Relaxed structures: Y2C3N6

In Y2C3N6, one C atom in 9 (site 1 of 2) was replaced by Al, Ga or Ge. All runs used one cell of 33 atoms, in which the atoms and the lattice relaxed.

Y2C3N6 (C2/m), relaxed in HSE12:
{"group": "C2/m", "cell": {"a": 14.272, "b": 3.786, "c": 5.195, "beta": 95.97}, "sites": [["C", "2a", 0, 0, 0], ["C", "4i", 0.1716, 0.5, 0.0939], ["N", "4i", 0.0115, 0, 0.2352], ["N", "4i", 0.1565, 0.5, 0.8624], ["N", "4i", 0.19, 0.5, 0.3315], ["Y", "4i", 0.1343, 0, 0.5697]]}

Al substituting for C (site 1 of 2) in Y2C3N6 (C2/m), 1 in 9, spin-polarized, relaxed in HSE06 (doubtful: the cells may differ in a second way, such as a distortion that only some of them made, so their differences needn't come from the stated change):
33
Lattice="0.4811 3.6405 -5.1428 -7.2047 -1.8659 -0.0655 -0.5065 7.6465 5.3951" pbc="T T T"
N -6.661 2.35 -3.634
N -3.983 3.776 -3.419
Y -1.498 3.709 -2.934
Y -5.116 1.798 -2.241
Y -5.074 5.533 -2.107
N -2.645 1.767 -1.748
N -2.543 5.523 -1.613
N -0.087 7.413 -1.138
N -0.035 3.078 -0.875
N -5.022 -0.307 -0.608
N -4.975 3.626 -0.638
N -4.955 7.408 -0.589
C -2.504 1.873 -0.529
C -2.451 5.596 -0.382
C -2.406 9.429 -0.324
Al -7.007 -0.681 -0.17
C -0.022 7.45 0.081
C -7.201 1.758 0.173
C -4.695 -0.08 0.552
C -4.816 3.687 0.553
C -4.881 7.502 0.613
N -2.327 1.984 0.664
N -2.403 5.666 0.818
N -2.254 9.521 0.868
N -7.151 5.614 1.226
N -7.167 2.159 1.305
N -4.633 3.745 1.776
N -4.753 7.58 1.84
Y -2.184 3.807 2.331
Y -2.185 7.568 2.31
Y -5.606 5.6 2.993
N -3.078 5.688 3.599
N -0.57 7.719 3.882

Al substituting for C (site 1 of 2) in Y2C3N6 (C2/m), 1 in 9, spin-polarized, relaxed in PBEsol (doubtful: the cells may differ in a second way, such as a distortion that only some of them made, so their differences needn't come from the stated change):
33
Lattice="0.4538 3.6224 -5.1634 -7.1026 -1.8697 -0.1036 -0.4427 7.5549 5.3826" pbc="T T T"
N -6.558 2.282 -3.742
N -3.943 3.725 -3.446
Y -1.512 3.642 -2.958
Y -5.034 1.773 -2.268
Y -4.979 5.482 -2.144
N -2.628 1.753 -1.782
N -2.505 5.457 -1.665
N -0.09 7.328 -1.167
N -0.083 3.168 -0.941
N -4.968 -0.226 -0.652
N -4.888 3.582 -0.675
C -2.452 1.833 -0.558
N -4.855 7.324 -0.634
C -2.393 5.515 -0.423
C -2.34 9.317 -0.358
Al -6.989 -0.639 -0.25
C -7.091 1.778 0.104
C 0.008 7.34 0.06
C -4.642 -0.059 0.526
C -4.717 3.635 0.527
N -2.211 1.915 0.64
C -4.781 7.413 0.578
N -2.323 5.571 0.786
N -2.181 9.395 0.846
N -6.984 5.466 1.173
N -7.006 2.082 1.276
N -4.522 3.681 1.756
N -4.657 7.488 1.815
Y -2.123 3.749 2.319
Y -2.082 7.462 2.301
Y -5.521 5.538 2.982
N -2.995 5.607 3.578
N -0.529 7.664 3.851

Al substituting for C (site 1 of 2) in Y2C3N6 (C2/m), 1 in 9, spin-polarized, relaxed in r2SCAN (doubtful: the cells may differ in a second way, such as a distortion that only some of them made, so their differences needn't come from the stated change):
33
Lattice="0.4855 3.6199 -5.1472 -7.2067 -1.8651 -0.0665 -0.5054 7.6404 5.4266" pbc="T T T"
N -6.657 2.327 -3.659
N -3.985 3.757 -3.415
Y -1.503 3.688 -2.933
Y -5.108 1.784 -2.238
Y -5.071 5.512 -2.093
N -2.644 1.753 -1.741
N -2.54 5.493 -1.6
N -0.087 7.388 -1.123
N -0.04 3.086 -0.878
N -5.017 -0.297 -0.613
N -4.976 3.604 -0.63
N -4.94 7.374 -0.568
C -2.512 1.869 -0.517
C -2.45 5.577 -0.367
C -2.404 9.401 -0.296
Al -6.997 -0.676 -0.193
C -0.019 7.428 0.099
C -7.204 1.763 0.175
C -4.694 -0.072 0.553
C -4.816 3.675 0.566
C -4.872 7.481 0.637
N -2.344 1.989 0.68
N -2.405 5.661 0.837
N -2.254 9.504 0.901
N -7.146 5.591 1.246
N -7.166 2.155 1.315
N -4.632 3.74 1.79
N -4.751 7.572 1.867
Y -2.185 3.802 2.345
Y -2.172 7.552 2.345
Y -5.609 5.59 3.02
N -3.081 5.673 3.629
N -0.559 7.701 3.911

Al substituting for C (site 1 of 2) in Y2C3N6 (C2/m), 1 in 9, spin-polarized, relaxed in HSE12 (doubtful: the cells may differ in a second way, such as a distortion that only some of them made, so their differences needn't come from the stated change):
33
Lattice="0.4783 3.6334 -5.1358 -7.1928 -1.8602 -0.0668 -0.5073 7.6336 5.3889" pbc="T T T"
N -6.652 2.355 -3.624
N -3.976 3.77 -3.417
Y -1.497 3.706 -2.928
Y -5.109 1.796 -2.237
Y -5.07 5.521 -2.106
N -2.641 1.765 -1.746
N -2.544 5.514 -1.611
N -0.091 7.397 -1.135
N -0.032 3.065 -0.867
N -5.011 -0.312 -0.606
N -4.966 3.621 -0.635
N -4.949 7.396 -0.587
C -2.503 1.872 -0.529
C -2.453 5.587 -0.383
C -2.406 9.414 -0.326
Al -6.993 -0.681 -0.165
C -0.024 7.437 0.081
C -7.19 1.757 0.173
C -4.684 -0.082 0.55
C -4.809 3.682 0.554
C -4.875 7.491 0.611
N -2.33 1.981 0.66
N -2.405 5.659 0.814
N -2.254 9.508 0.863
N -7.141 5.611 1.221
N -7.158 2.165 1.3
N -4.627 3.739 1.773
N -4.746 7.569 1.836
Y -2.182 3.801 2.327
Y -2.187 7.558 2.303
Y -5.595 5.592 2.988
N -3.075 5.68 3.592
N -0.573 7.705 3.88

Ga substituting for C (site 1 of 2) in Y2C3N6 (C2/m), 1 in 9, spin-polarized, relaxed in HSE06:
{"group": "P-1", "cell": {"a": 6.533, "b": 7.41, "c": 9.226, "alpha": 98.56, "beta": 90.67, "gamma": 102.92}, "sites": [["C", "2i", 0.0298, 0.658, 0.1394], ["C", "2i", 0.2789, 0.3398, 0.1864], ["C", "2i", 0.3169, 0.0024, 0.3428], ["C", "2i", 0.3768, 0.6545, 0.475], ["Ga", "1a", 0, 0, 0], ["N", "2i", 0.1221, 0.3065, 0.255], ["N", "2i", 0.1255, 0.3782, 0.7856], ["N", "2i", 0.1602, 0.9755, 0.4149], ["N", "2i", 0.1814, 0.694, 0.0658], ["N", "2i", 0.2143, 0.6186, 0.5433], ["N", "2i", 0.2201, 0.0239, 0.897], ["N", "2i", 0.4394, 0.3767, 0.1161], ["N", "2i", 0.4657, 0.3167, 0.5925], ["N", "2i", 0.4711, 0.0304, 0.2708], ["Y", "2i", 0.0928, 0.2675, 0.5208], ["Y", "2i", 0.2611, 0.7324, 0.8044], ["Y", "2i", 0.4521, 0.269, 0.8453]]}

Ga substituting for C (site 1 of 2) in Y2C3N6 (C2/m), 1 in 9, spin-polarized, relaxed in PBEsol:
{"group": "P-1", "cell": {"a": 6.51, "b": 7.323, "c": 9.153, "alpha": 98.74, "beta": 91.36, "gamma": 102.46}, "sites": [["C", "2i", 0.029, 0.658, 0.1394], ["C", "2i", 0.2797, 0.3401, 0.1864], ["C", "2i", 0.3172, 0.002, 0.3423], ["C", "2i", 0.3767, 0.6548, 0.4755], ["Ga", "1a", 0, 0, 0], ["N", "2i", 0.1223, 0.3066, 0.2561], ["N", "2i", 0.1269, 0.3792, 0.7852], ["N", "2i", 0.1597, 0.9724, 0.4146], ["N", "2i", 0.1814, 0.6952, 0.0651], ["N", "2i", 0.2128, 0.6179, 0.5435], ["N", "2i", 0.2199, 0.0261, 0.896], ["N", "2i", 0.4403, 0.3773, 0.1151], ["N", "2i", 0.4642, 0.3155, 0.5919], ["N", "2i", 0.4727, 0.0326, 0.2702], ["Y", "2i", 0.0939, 0.2684, 0.5204], ["Y", "2i", 0.2597, 0.7335, 0.8055], ["Y", "2i", 0.4514, 0.2684, 0.8455]]}

Ga substituting for C (site 1 of 2) in Y2C3N6 (C2/m), 1 in 9, spin-polarized, relaxed in r2SCAN:
{"group": "P-1", "cell": {"a": 6.538, "b": 7.411, "c": 9.212, "alpha": 98.48, "beta": 91.01, "gamma": 102.83}, "sites": [["C", "2i", 0.0301, 0.6578, 0.1395], ["C", "2i", 0.2794, 0.3406, 0.1868], ["C", "2i", 0.317, 0.0019, 0.3427], ["C", "2i", 0.3768, 0.6546, 0.475], ["Ga", "1a", 0, 0, 0], ["N", "2i", 0.123, 0.3081, 0.2562], ["N", "2i", 0.1252, 0.3784, 0.7857], ["N", "2i", 0.1605, 0.9745, 0.4148], ["N", "2i", 0.1817, 0.6935, 0.0656], ["N", "2i", 0.2142, 0.6188, 0.5431], ["N", "2i", 0.2188, 0.0238, 0.8965], ["N", "2i", 0.4392, 0.3768, 0.1159], ["N", "2i", 0.4653, 0.3167, 0.5923], ["N", "2i", 0.4713, 0.0305, 0.2706], ["Y", "2i", 0.0937, 0.2681, 0.5204], ["Y", "2i", 0.2601, 0.7329, 0.805], ["Y", "2i", 0.4513, 0.2683, 0.8455]]}

Ga substituting for C (site 1 of 2) in Y2C3N6 (C2/m), 1 in 9, spin-polarized, relaxed in HSE12:
{"group": "P-1", "cell": {"a": 6.522, "b": 7.398, "c": 9.211, "alpha": 98.6, "beta": 90.71, "gamma": 102.84}, "sites": [["C", "2i", 0.0293, 0.6577, 0.1395], ["C", "2i", 0.2788, 0.34, 0.1862], ["C", "2i", 0.3168, 0.0025, 0.3427], ["C", "2i", 0.3766, 0.6543, 0.475], ["Ga", "1a", 0, 0, 0], ["N", "2i", 0.1222, 0.3064, 0.2545], ["N", "2i", 0.1259, 0.3783, 0.7857], ["N", "2i", 0.1602, 0.9752, 0.4146], ["N", "2i", 0.1807, 0.6938, 0.0659], ["N", "2i", 0.2143, 0.6184, 0.5432], ["N", "2i", 0.2203, 0.0241, 0.8977], ["N", "2i", 0.4393, 0.3771, 0.1161], ["N", "2i", 0.4662, 0.3168, 0.5924], ["N", "2i", 0.4709, 0.0307, 0.2709], ["Y", "2i", 0.0929, 0.2674, 0.5207], ["Y", "2i", 0.2612, 0.7321, 0.8044], ["Y", "2i", 0.4526, 0.2692, 0.8453]]}

Ge substituting for C (site 1 of 2) in Y2C3N6 (C2/m), 1 in 9, relaxed in HSE06:
{"group": "P-1", "cell": {"a": 6.508, "b": 7.404, "c": 9.218, "alpha": 99.01, "beta": 90.27, "gamma": 102.32}, "sites": [["C", "2i", 0.0291, 0.6567, 0.1404], ["C", "2i", 0.2822, 0.3413, 0.1858], ["C", "2i", 0.3195, 0.0017, 0.3418], ["C", "2i", 0.3763, 0.6549, 0.4747], ["Ge", "1a", 0, 0, 0], ["N", "2i", 0.1239, 0.3043, 0.2528], ["N", "2i", 0.126, 0.383, 0.7847], ["N", "2i", 0.1623, 0.9736, 0.414], ["N", "2i", 0.1802, 0.6968, 0.0664], ["N", "2i", 0.2135, 0.618, 0.5434], ["N", "2i", 0.214, 0.0271, 0.9], ["N", "2i", 0.4441, 0.3814, 0.1168], ["N", "2i", 0.4659, 0.3149, 0.593], ["N", "2i", 0.4745, 0.0308, 0.2695], ["Y", "2i", 0.0929, 0.2667, 0.5207], ["Y", "2i", 0.259, 0.7332, 0.8046], ["Y", "2i", 0.4485, 0.2684, 0.8467]]}

Ge substituting for C (site 1 of 2) in Y2C3N6 (C2/m), 1 in 9, relaxed in PBEsol:
{"group": "P-1", "cell": {"a": 6.482, "b": 7.321, "c": 9.141, "alpha": 99.24, "beta": 90.99, "gamma": 101.75}, "sites": [["C", "2i", 0.0271, 0.6568, 0.14], ["C", "2i", 0.2821, 0.3411, 0.1852], ["C", "2i", 0.3199, 0.0015, 0.3415], ["C", "2i", 0.3757, 0.6547, 0.4752], ["Ge", "1a", 0, 0, 0], ["N", "2i", 0.1229, 0.3027, 0.2528], ["N", "2i", 0.1285, 0.3841, 0.7847], ["N", "2i", 0.1615, 0.97, 0.4136], ["N", "2i", 0.1788, 0.6991, 0.0655], ["N", "2i", 0.2116, 0.6163, 0.5435], ["N", "2i", 0.2154, 0.03, 0.8995], ["N", "2i", 0.4442, 0.3823, 0.1155], ["N", "2i", 0.465, 0.3139, 0.5925], ["N", "2i", 0.4762, 0.0341, 0.2695], ["Y", "2i", 0.0936, 0.2663, 0.5201], ["Y", "2i", 0.2587, 0.7332, 0.8049], ["Y", "2i", 0.4503, 0.2684, 0.8462]]}

Ge substituting for C (site 1 of 2) in Y2C3N6 (C2/m), 1 in 9, relaxed in r2SCAN:
{"group": "P-1", "cell": {"a": 6.512, "b": 7.413, "c": 9.203, "alpha": 98.9, "beta": 90.62, "gamma": 102.27}, "sites": [["C", "2i", 0.0295, 0.6559, 0.1404], ["C", "2i", 0.2823, 0.3424, 0.1865], ["C", "2i", 0.3198, 0.0015, 0.3416], ["C", "2i", 0.3762, 0.6547, 0.4748], ["Ge", "1a", 0, 0, 0], ["N", "2i", 0.1244, 0.3064, 0.2545], ["N", "2i", 0.1262, 0.383, 0.785], ["N", "2i", 0.1624, 0.9728, 0.4138], ["N", "2i", 0.181, 0.6951, 0.0664], ["N", "2i", 0.2134, 0.6177, 0.5433], ["N", "2i", 0.2136, 0.0269, 0.8999], ["N", "2i", 0.4434, 0.3815, 0.1166], ["N", "2i", 0.4656, 0.3153, 0.593], ["N", "2i", 0.4749, 0.0314, 0.2694], ["Y", "2i", 0.0934, 0.2664, 0.5203], ["Y", "2i", 0.2586, 0.7326, 0.8048], ["Y", "2i", 0.4489, 0.2685, 0.8464]]}

Ge substituting for C (site 1 of 2) in Y2C3N6 (C2/m), 1 in 9, relaxed in HSE12:
{"group": "P-1", "cell": {"a": 6.499, "b": 7.391, "c": 9.203, "alpha": 99.03, "beta": 90.3, "gamma": 102.28}, "sites": [["C", "2i", 0.0289, 0.6566, 0.1404], ["C", "2i", 0.2823, 0.3414, 0.1857], ["C", "2i", 0.3196, 0.0017, 0.3418], ["C", "2i", 0.3762, 0.6548, 0.4747], ["Ge", "1a", 0, 0, 0], ["N", "2i", 0.1242, 0.3044, 0.2527], ["N", "2i", 0.1261, 0.383, 0.7847], ["N", "2i", 0.1625, 0.9735, 0.414], ["N", "2i", 0.1797, 0.6967, 0.0665], ["N", "2i", 0.2135, 0.6179, 0.5433], ["N", "2i", 0.2137, 0.027, 0.9003], ["N", "2i", 0.444, 0.3816, 0.1168], ["N", "2i", 0.4663, 0.3151, 0.5929], ["N", "2i", 0.4743, 0.031, 0.2697], ["Y", "2i", 0.093, 0.2668, 0.5207], ["Y", "2i", 0.259, 0.7331, 0.8046], ["Y", "2i", 0.4485, 0.2683, 0.8467]]}
